Relaxed point defects in Cd2TeSe (P-4m2)

Each is one defect in a periodic cell, named by the atoms that it adds and removes. Nearby atoms may have rearranged, and its site needn't be the most stable one. Unless it was free, the lattice is the bulk crystal's, which may come from another functional.

One interstitial Ga atom (Cd32GaSe16Te16), relaxed in r2SCAN+rVV10 with the lattice free:
65
Lattice="-8.9839 -8.9839 0 -8.9839 8.9839 0 26.9518 0 -12.5921" pbc="T T T"
Cd 13.42 -6.764 -10.925
Cd 8.979 -2.285 -10.884
Cd 13.468 -2.285 -10.884
Cd 17.963 -2.259 -10.884
Cd 18.011 2.22 -10.925
Cd 13.468 6.725 -10.884
Cd 8.786 2.22 -10.793
Cd 13.661 2.22 -10.793
Se 11.224 2.22 -9.5
Se 11.224 -6.764 -9.427
Se 6.732 -2.272 -9.444
Se 11.224 -2.278 -9.445
Se 15.716 -2.272 -9.444
Se 6.608 2.22 -9.369
Se 15.839 2.22 -9.369
Se 11.224 6.718 -9.445
Cd 6.766 -4.487 -7.956
Cd 11.224 -4.516 -7.982
Cd 6.697 -0.057 -7.956
Cd 15.75 -0.057 -7.956
Cd 2.24 -0.028 -7.982
Cd 11.224 -0.023 -8.014
Cd 6.697 4.497 -7.956
Cd 11.224 4.464 -8.014
Te 4.487 -4.54 -6.331
Te 0.016 -0.027 -6.267
Te 4.464 -0.027 -6.267
Te 8.977 -0.004 -6.331
Te 13.47 -0.004 -6.331
Te 8.977 4.444 -6.331
Te 0.016 4.467 -6.267
Te 4.464 4.467 -6.267
Cd -0.009 -6.764 -4.616
Cd -0.037 -2.306 -4.642
Cd 4.516 -2.306 -4.642
Cd -4.467 -2.238 -4.642
Cd -4.496 2.22 -4.616
Cd -0.004 2.22 -4.584
Cd 4.483 2.22 -4.584
Cd -0.037 6.746 -4.642
Se -2.246 -6.764 -3.153
Se 2.24 -2.396 -3.228
Se -2.252 -2.272 -3.154
Se -6.744 -2.148 -3.228
Se -6.744 2.22 -3.171
Se -2.258 2.22 -3.153
Se -2.252 6.712 -3.154
Se 2.24 2.22 -3.098
Cd -6.744 -4.326 -1.805
Cd 2.24 -0.218 -1.805
Cd -2.239 -4.519 -1.714
Cd -11.223 -0.025 -1.713
Cd -6.744 0.024 -1.673
Cd -2.265 -0.025 -1.713
Cd -6.744 4.416 -1.673
Cd -2.265 4.465 -1.713
Te -8.998 -4.51 -0.003
Te -13.475 -0.033 -0.003
Te -8.997 -0.032 -0.003
Te -4.492 -0.032 -0.003
Ga -15.728 2.22 -0.003
Te -13.475 4.474 -0.003
Te -8.997 4.473 -0.003
Te -4.492 4.473 -0.003
Te -8.998 8.95 -0.003
